Relaxed structures: amorphous Ge35As9Se56

A learned potential made each cell by melting and quenching, and DFT then relaxed it at 0 K.

A cell of the glass, with its volume free (As8Ge34Se54), relaxed in r2SCAN+rVV10:
96
Lattice="13.9918 0 0 0 13.9918 0 0 0 13.9918" pbc="T T T"
Se 3.797 6.912 0.135
As 4.583 1.482 0.274
Se 13.446 0.551 0.525
Ge 0.496 6.534 0.622
Se 1.288 4.121 0.745
As 6.167 11.15 0.681
As 11.293 3.762 0.774
Se 8.502 8.749 0.888
As 2.189 10.024 1.021
Se 8.495 0.443 1.121
Se 11.86 6.127 1.202
Se 2.637 12.317 1.273
Ge 13.38 2.668 1.547
Ge 6.376 1.199 1.919
Ge 3.341 8.033 2.228
Se 11.96 9.061 2.387
Se 10.143 3.658 2.891
Se 1.228 7.08 3.006
Se 6.848 2.94 3.457
Ge 11.063 5.749 3.515
Ge 0.191 9.47 3.479
Se 9.021 10.914 3.502
Se 5.441 13.718 3.531
Se 4.897 7.121 3.814
Se 13.609 2.448 3.901
Se 12.535 12.396 3.866
Se 9.144 7.046 4.045
Ge 10.353 9.084 4.149
Se 2.032 13.402 4.346
Se 5.873 10.467 4.558
Ge 13.797 0.186 4.708
Se 10.094 0.764 4.95
As 6.083 1.393 5.168
Se 12.713 5.793 5.195
As 3.264 6.156 5.292
Ge 13.304 8.154 5.539
Se 2.226 10.363 5.511
Se 3.089 2.51 5.591
Ge 7.824 11.464 5.553
Ge 10.917 12.182 5.788
Ge 8.007 13.958 5.903
Se 11.321 9.36 6.294
Ge 4.395 10.9 6.302
Ge 2.803 0.309 6.376
Se 8.952 4.05 6.353
Ge 2.651 8.224 6.541
Ge 6.959 8.165 6.773
Ge 10.072 2.026 7.017
Se 4.851 5.493 6.963
Ge 13.364 0.497 7.156
Se 4.774 13.085 7.216
Se 0.567 7.624 7.562
Se 8.064 10.286 7.58
Ge 3.584 3.574 7.668
Se 12.266 2.551 7.751
Se 4.584 9.042 7.895
Se 12.066 12.709 7.887
Se 8.599 0.536 8.172
Se 1.454 0.2 8.278
Ge 9.01 5.273 8.434
Se 1.471 3.965 8.549
Se 11.148 6.33 8.62
Se 5.106 2.259 8.937
Se 7.381 6.917 8.892
Se 13.353 10.227 9.515
Se 8.832 3.613 10.091
Ge 1.819 5.714 10.284
Se 4.195 5.429 10.848
As 5.709 11.533 10.786
Ge 10.674 6.73 10.909
Se 2.466 8.733 11.013
Se 0.184 13.709 11.034
Ge 4.366 3.1 11.054
Ge 10.267 12.351 11.122
Se 9.548 8.941 11.208
Ge 12.745 11.819 11.233
Ge 0.078 8.993 11.386
Se 10.466 0.769 11.631
Se 3.685 12.46 11.639
Se 7.231 13.198 11.596
Se 2.428 1.952 11.799
Se 12.871 3.372 11.76
Se 12.912 6.932 11.859
Ge 1.176 3.971 12.166
Ge 9.459 4.789 12.152
Ge 12.694 1.08 12.279
Se 6.054 2.413 12.636
Se 7.253 5.914 12.557
As 5.877 9.834 12.628
Ge 7.837 8.122 12.742
Ge 3.504 9.059 13.11
Se 13.692 10.529 13.147
Ge 10.692 9.275 13.693
Se 10.296 11.817 13.655
Ge 7.999 12.521 13.795
Ge 4.516 12.92 13.853

A cell of the glass, with its volume free (As10Ge35Se56), relaxed in r2SCAN+rVV10:
101
Lattice="14.2767 0 0 0 14.2767 0 0 0 14.2767" pbc="T T T"
Se 11.668 6.359 0.47
Ge 6.575 11.43 0.461
Se 2.104 11.131 0.649
Ge 13.913 7.133 0.72
Ge 0.653 12.946 1.24
Se 11.384 10.587 1.268
Ge 12.44 12.705 1.263
Se 0.973 5.329 1.515
Se 8.29 12.698 1.548
Se 8.428 7.674 1.736
Se 6.148 3.386 1.807
Ge 6.055 7.718 1.802
Se 9.564 1.658 2.19
Se 14.274 8.935 2.194
Ge 5.374 10.065 2.195
As 9.385 10.818 2.579
As 2.994 10.43 2.816
Se 1.419 1.837 3.109
Se 5.077 13.875 3.101
Ge 8.017 3.108 3.26
Ge 11.873 13.591 3.516
Ge 1.269 13.76 3.46
Se 5.267 6.477 3.672
Ge 0.264 5.467 3.793
Se 12.644 4.05 3.895
Se 9.149 5.09 3.856
Ge 3.337 12.585 4.016
Ge 4.615 1.848 4.077
Ge 13.828 7.811 4.213
As 10.652 1.344 4.321
Se 6.458 10.227 4.342
Se 10.395 11.962 4.471
Se 11.426 8.181 4.573
Se 13.78 13.159 4.921
As 8.596 14.213 4.895
Se 7.133 2.063 5.228
Se 2.069 4.885 5.215
Ge 5.746 8.141 5.291
Ge 1.661 2.536 5.388
Se 0.593 9.113 5.841
Ge 12.674 10.264 6.084
Ge 9.393 4.943 6.244
Se 3.878 11.881 6.182
Se 3.465 1.371 6.281
Ge 12.643 3.822 6.266
Ge 10.98 6.853 6.565
Se 3.769 7.986 6.571
Se 14.158 2.134 6.908
As 7.041 5.199 6.901
Se 7.464 7.576 6.852
Se 9.164 10.323 6.989
Se 10.569 3.072 7.135
Se 13.087 5.966 7.222
Se 8.396 14.077 7.331
Ge 1.784 12.104 7.468
Se 12.141 13.02 7.813
Ge 9.84 12.362 8.055
Ge 10.352 8.633 8.177
Ge 4.079 9.194 8.611
Se 12.574 9.428 8.69
Se 5.81 10.835 8.707
Se 4.587 4.268 9.046
Se 2.03 10.177 9.091
Se 2.856 13.765 9.124
As 6.871 5.072 9.389
Se 1.302 6.478 9.488
Se 7.955 2.958 9.72
Ge 12.199 11.632 9.769
Ge 4.656 12.439 10.042
Se 9.323 7.893 10.139
Ge 3.468 5.927 10.321
Se 6.478 13.948 10.26
Se 9.916 11.989 10.406
Se 0.468 2.782 10.463
Se 11.266 4.763 10.534
Se 4.788 7.894 10.506
As 13.474 0.757 10.585
Ge 11.566 7.252 10.967
Se 13.944 11.597 11.289
Ge 1.237 13.582 11.27
Ge 9.653 3.03 11.511
Ge 13.304 4.195 11.699
Ge 0.684 6.053 11.752
Se 3.925 11.501 12.112
Se 2.735 5.042 12.423
Ge 6.04 0.288 12.489
As 7.058 6.461 12.607
Se 5.035 2.486 12.668
Se 7.476 10.142 12.914
Ge 13.249 0.944 13.012
Se 0.409 8.082 12.967
As 10.979 8.124 13.247
Se 8.614 4.59 13.35
Se 8.123 0.848 13.521
Se 12.634 3.142 13.704
Ge 8.56 8.141 13.7
Se 11.444 13.871 13.764
Ge 6.987 2.885 13.929
As 4.746 12.944 13.852
Se 5.26 6.554 14.127
Se 1.071 0.557 14.16

A cell of the glass, with its volume free (As8Ge34Se55), relaxed in r2SCAN+rVV10:
97
Lattice="14.0516 0 0 0 14.0516 0 0 0 14.0516" pbc="T T T"
Se 13.232 1.592 0.078
Ge 0.318 3.651 0.113
Ge 9.289 13.973 0.086
Se 7.286 12.384 0.404
Se 5.376 9.365 0.635
Ge 12.753 6.197 0.772
Se 10.416 5.78 0.88
Se 5.608 2.559 1.057
Se 13.448 8.445 1.122
As 11.109 12.337 1.25
Se 4.186 6.371 1.318
Ge 3.818 4.039 1.552
Se 2.57 0.292 1.699
Ge 3.268 11.984 1.732
Se 9.938 10.302 1.757
Se 7.811 7.353 2.061
Se 8.791 1.287 2.192
Se 13.935 4.667 2.201
Se 1.68 10.498 2.543
Ge 6.623 10.286 2.597
Ge 11.836 9.199 2.777
Ge 5.771 6.657 3.043
Ge 13.994 12.289 2.987
Ge 10.336 13.81 3.033
Ge 4.331 1.324 3.308
Se 12.395 0.959 3.514
Se 2.83 3.324 3.529
Se 4.873 12.133 3.587
Se 11.336 7.05 3.848
Se 6.14 4.681 4.244
Ge 9 7.212 4.156
Se 5.085 8.625 4.293
Se 12.727 10.596 4.433
Se 9.271 12.622 4.844
Se 1.291 13.398 4.912
Se 8.832 9.269 5.275
Ge 3.065 11.946 5.398
As 8.015 5.366 5.588
Ge 12.146 1.47 5.769
Se 9.922 2.463 5.924
Se 13.822 3.146 5.939
Ge 3.956 1.206 6.081
Ge 6.724 8.682 6.112
As 1.763 9.929 6.093
Ge 8.665 0.388 6.169
Se 6.555 1.735 6.162
Se 3.089 4.827 6.811
Se 13.927 6.954 6.759
Se 12.13 13.6 7.094
Se 3.32 8.417 7.209
Se 6.893 6.642 7.28
Se 6.098 10.602 7.34
Se 3.997 13.168 7.281
Ge 13.038 4.864 7.448
Se 10.758 5.267 7.606
Ge 1.874 6.494 7.935
Ge 3.2 2.762 8.043
As 1.01 11.546 8.029
Se 8.7 13.781 8.412
Ge 10.389 2.941 8.499
Ge 6.868 1.292 8.599
Se 12.964 10.489 8.703
Ge 13.811 13.931 8.843
Ge 0.877 2.162 8.858
Se 7.942 3.556 8.965
Se 9.154 9.347 9.126
Se 14.003 4.307 9.539
Ge 6.879 9.88 9.484
Ge 3.351 8.897 9.624
As 2.657 11.278 9.846
Se 4.506 3.337 9.981
Se 1.979 7.033 10.249
Se 5.501 8.088 10.259
Ge 5.053 0.948 10.36
Se 12.181 0.29 10.641
As 13.237 9.443 10.827
Se 6.394 11.777 10.812
Se 10.889 6.614 11.014
Se 1.755 1.494 11.097
Ge 9.874 8.72 11.34
Ge 8.141 3.174 11.363
Ge 1.076 10.796 11.677
Se 10.056 12.048 11.658
Se 7.036 1.183 11.898
Se 10.453 3.087 11.902
Ge 13.958 0.489 12.132
As 11.465 10.237 12.415
Se 7.521 5.146 12.528
Ge 7.97 11.187 12.529
Ge 9.906 5.278 12.687
Se 13.583 5.381 12.739
Se 7.989 8.803 12.772
Se 2.41 9.433 13.129
Se 0.63 12.537 13.245
Se 2.66 3.484 13.538
As 4.144 11.088 13.598
Ge 3.96 1.18 13.74

A cell of the glass, with its volume free (As10Ge35Se56), relaxed in r2SCAN+rVV10:
101
Lattice="14.2851 0 0 0 14.2851 0 0 0 14.2851" pbc="T T T"
Se 9.481 11.864 0.015
Ge 13.199 8.116 0.101
Ge 6.443 9.028 0.466
Se 10.071 4.244 0.727
Ge 4.015 11.381 0.744
Se 0.012 4.342 0.844
Se 6.986 6.609 0.914
Se 3.48 0.681 1.075
As 12.582 1.202 1.249
Ge 7.416 11.357 1.287
Ge 12.206 3.641 1.604
Se 11.29 8.467 1.655
Se 0.612 8.987 1.727
Se 4.448 9.369 1.896
Se 5.932 3.445 2.005
Ge 10.553 12.499 2.011
As 4.461 5.36 2.074
Se 10.437 0.604 2.214
As 2.904 12.989 2.297
Se 12.883 12.063 2.43
Se 6.903 13.863 2.423
Ge 4.055 2.209 2.815
Ge 12.955 9.625 2.834
Se 2.549 3.979 2.98
Ge 4.893 13.311 3.726
Se 12.546 4.669 3.776
Se 0.038 0.817 3.912
Se 9.613 11.455 3.953
Se 2.325 7.225 4.27
Ge 7.875 12.999 4.469
Ge 12.265 13.901 4.546
Se 4.401 1.057 4.851
Ge 10.896 6.269 4.868
Se 5.995 7.255 5.052
Se 13.065 8.947 5.118
Ge 14.043 2.896 5.153
Se 9.026 4.57 5.234
Se 2.011 11.111 5.285
As 5.928 11.735 5.374
Se 8.513 0.718 5.454
Ge 1.158 8.925 5.452
Ge 3.899 6.559 5.962
Se 4.124 4.211 6.179
Se 11.918 2.054 6.316
Ge 7.685 6.189 6.389
Se 12.857 12.465 6.693
Se 12.411 5.679 6.929
Se 9.105 7.978 7.063
Se 5.535 13.176 7.246
Ge 0.902 11.936 7.308
Ge 9.764 14.188 7.381
Se 2.05 13.979 7.528
Ge 10.649 3.886 7.551
Se 1.07 8.156 7.724
Se 0.971 3.498 7.91
Se 9.195 11.804 7.998
Ge 12.194 0.163 8.127
As 3.436 7.765 8.115
Ge 3.267 3.969 8.343
Se 7.092 4.958 8.302
Ge 6.971 12.048 8.724
Se 8.727 1.585 8.833
Se 12.005 9.172 8.903
Se 6.216 9.796 8.853
Ge 12.06 6.816 9.054
Ge 0.504 0.497 9.217
As 8.246 8.557 9.247
Ge 0.763 10.426 9.397
Se 4.389 2.252 9.467
Se 3.31 5.959 9.669
As 6.459 6.749 9.755
Se 12.212 3.08 9.922
Se 3.268 10.894 9.894
Ge 0.104 4.099 10.028
Se 14.077 6.453 10.289
As 10.082 6.06 10.401
Ge 2.388 1.46 10.577
Ge 8.798 0.35 10.827
Ge 9.479 11.324 10.844
Se 0.134 12.833 10.834
Se 6.813 13.269 10.774
Se 10.775 13.348 11.1
Ge 11.425 9.653 11.227
Ge 2.343 12.317 11.517
Se 7.107 5.331 11.602
As 11.538 4.573 11.712
Se 1.44 3.372 11.823
Ge 2.755 8.686 12.024
Se 3.517 14.265 12.11
Se 10.269 7.701 12.151
Se 5.285 8.552 12.407
Se 8.228 1.807 12.643
Se 13.275 9.938 12.734
Ge 10.305 2.911 13.041
Se 12.154 1.433 13.185
Ge 5.674 6.313 13.244
Ge 14.156 5.928 13.289
Se 2.162 10.843 13.491
Se 5.842 12.024 13.721
As 3.688 5.044 13.991
Se 2.208 6.947 14.025

A cell of the glass, with its volume free (As8Ge35Se56), relaxed in r2SCAN+rVV10:
99
Lattice="14.1873 0 0 0 14.1873 0 0 0 14.1873" pbc="T T T"
Se 2.502 2.224 0.123
Se 13.213 2.387 0.146
Ge 4.211 10.77 0.121
Se 1.327 6.194 0.444
Se 9.539 1.401 0.577
Se 3.473 13.017 0.747
Se 6.051 1.312 0.835
Se 10.754 5.143 1.034
Se 7.92 11.99 0.977
Ge 7.777 2.891 1.098
Ge 12.633 0.439 1.534
Se 0.112 11.175 1.689
Ge 4.224 2.521 1.756
Se 8.702 8.31 1.885
Se 5.041 9.419 1.88
Se 4.692 4.824 2.002
Ge 1.745 7.79 2.337
Ge 7.288 10.165 2.342
Ge 1.713 12.755 2.47
Se 0.74 0.696 2.557
Se 0.52 4.031 3.031
Ge 4.887 13.286 3.092
Se 8.206 3.961 3.19
As 13.641 7.403 3.423
Se 10.967 10.328 3.725
Se 3.812 1.417 3.842
Se 11.681 1.748 3.772
Ge 13.217 11.032 3.772
Ge 12.405 4.228 3.872
Se 8.06 0.208 4.162
As 1.318 5.935 4.21
Ge 9.328 2.123 4.296
Se 3.014 12.118 4.291
Ge 10.453 13.162 4.341
Se 7.53 11.042 4.527
As 5.122 7.822 4.812
Se 13.97 9.171 5.125
Se 13.421 12.931 5.146
Ge 5.825 2.628 5.19
Se 10.504 6.385 5.19
Se 3.005 8.655 5.48
Se 3.959 4.289 5.76
Ge 11.55 9.349 6.027
Ge 6.506 9.489 6.033
Se 13.056 3.839 6.427
Se 7.252 5.059 6.549
Se 9.77 2.81 6.581
Ge 5.178 6.155 6.574
Ge 0.892 5.283 6.707
Se 10.094 12.896 6.721
Ge 12.145 11.682 6.851
Ge 8.954 6.643 7.001
Ge 11.932 5.856 7.075
Se 5.239 10.87 7.479
Se 5.986 1.264 7.572
Se 8.144 8.765 7.626
Se 2.579 1.817 7.673
Se 13.784 7.131 7.721
Se 1.625 11.925 7.686
Ge 3.635 9.125 7.759
Se 13.329 0.573 8.084
Ge 8.181 2.006 8.186
Ge 2.444 4.154 8.576
Se 4.471 7.085 8.673
Ge 13.664 12.459 8.658
Se 10.327 5.945 8.809
Se 1.921 10.008 9.124
Ge 5.084 3.063 9.246
Ge 1.006 1.386 9.373
Se 9.219 0.456 9.653
Se 7.633 3.741 9.759
Ge 11.585 1.563 10.001
Se 0.568 3.519 10.198
Se 12.276 9.357 10.239
Se 1.536 7.401 10.909
Se 1.571 14.026 11.097
As 13.857 12.571 11.15
Se 4.783 1.763 11.359
Se 8.93 11.282 11.357
Ge 8.205 2.081 11.641
Se 11.931 13.869 11.631
Se 12.59 5.716 11.69
Ge 13.509 7.897 11.711
Se 10.33 3.48 11.754
Ge 10.54 9.618 11.885
As 9.376 7.484 12.223
Se 5.474 11.039 12.339
As 3.445 3.429 12.467
Se 4.819 7.005 12.79
Ge 2.518 7.501 13.08
Ge 7.639 10.593 13.229
Se 7.443 4.526 13.533
Ge 11.307 6.643 13.468
Se 2.178 9.846 13.555
Ge 5.054 4.827 13.805
As 7.692 8.157 13.887
Se 11.603 10.355 13.864
Ge 11.029 3.084 13.963
As 12.958 8.429 14.12

A cell of the glass, with its volume free (As10Ge35Se56), relaxed in r2SCAN+rVV10:
101
Lattice="14.2066 0 0 0 14.2066 0 0 0 14.2066" pbc="T T T"
Se 3.157 2.171 0.089
Ge 9.392 2.35 0.087
Se 10.342 10.825 0.139
Ge 5.915 9.914 0.221
Ge 9.301 5.458 0.31
Ge 0.854 5.895 0.334
Se 7.005 2.554 0.517
Ge 1.065 13.697 0.992
Se 0.097 8.002 1.149
Se 3.809 9.315 1.07
Se 7.584 8.418 1.162
Se 6.709 11.945 1.367
Se 10.706 3.723 1.456
As 3.39 0.211 1.631
Se 13.557 1.01 1.826
Ge 8.74 10.434 1.782
Ge 2.809 3.325 2.11
Se 0.592 11.649 2.237
Se 0.742 4.481 2.257
Se 4.728 4.748 2.408
As 12.453 12.149 2.352
Ge 7.603 5.394 3.408
Se 10.469 0.686 3.56
Se 2.92 1.514 3.621
Ge 5.947 11.801 3.726
Se 3.563 12.014 3.69
As 12.784 14.116 3.832
Se 2.685 7.427 3.913
Se 11.934 10.334 3.939
Ge 9.621 10.751 4.078
Se 7.987 3.111 4.336
Ge 4.122 5.692 4.499
Se 7.014 13.736 4.531
Se 9.723 6.375 4.583
Ge 9.351 13.113 4.63
Se 6.13 9.755 4.835
Se 11.912 3.649 5.383
Se 6.236 6.319 5.451
Ge 9.666 4.173 5.592
Se 0.519 9.793 5.803
Ge 8.31 9.738 5.915
Se 1.224 13.32 5.887
Se 3.375 4.002 6.015
Ge 1.673 7.757 6.027
As 3.477 12.516 6.088
Se 0.037 6.135 6.564
Se 0.591 2.394 6.732
Ge 8.899 7.46 6.856
Se 10.203 13.104 6.891
Ge 12.257 1.774 6.976
Ge 6.196 4.255 7.096
Ge 2.42 10.469 7.094
Se 11.168 8.461 7.289
Se 6.564 1.036 7.461
Ge 1.512 4.551 7.539
Se 3.42 8.336 7.528
Ge 8.621 11.528 7.734
As 8.896 1.612 7.85
Ge 1.25 0.376 7.923
Se 8.797 4.228 7.882
Ge 6.744 13.038 8.538
Se 5.657 6.118 8.662
Se 3.38 0.343 8.932
Se 11.958 3.144 9.047
Se 5.076 11.312 8.986
Se 1.38 11.111 9.152
Se 13.68 13.882 9.331
Ge 10.518 8.204 9.52
Se 8.139 8.41 9.665
As 0.959 4.828 10.031
Ge 3.167 12.377 10.026
Ge 8.868 10.75 10.102
Ge 13.38 1.824 10.349
Se 11.324 6.121 10.324
Se 10.518 13.539 10.332
Ge 8.936 1.242 10.465
Ge 5.006 5.2 10.695
Se 1.41 2.635 10.758
Se 6.894 13.883 10.788
Se 11.117 10.055 10.901
Se 5.555 2.878 10.981
As 2.788 6.243 10.967
Se 14.038 8.376 11.529
Se 5.965 10.264 12.135
Ge 7.897 11.947 12.14
Ge 12.474 6.765 12.27
Se 9.351 3.839 12.357
Se 2.89 12.365 12.374
Se 6.372 6.058 12.54
Ge 11.483 13.898 12.468
Se 12.501 1.818 12.565
Ge 0.854 13.875 12.643
Ge 6.941 3.769 12.684
Ge 9.41 8.986 12.89
Se 13.098 12.248 12.877
Se 13.515 4.812 13.05
As 3.07 8.565 13.104
As 3.045 6.123 13.457
As 0.749 9.406 13.56
Se 9.628 0.016 14.006
Se 11.019 7.347 14.075
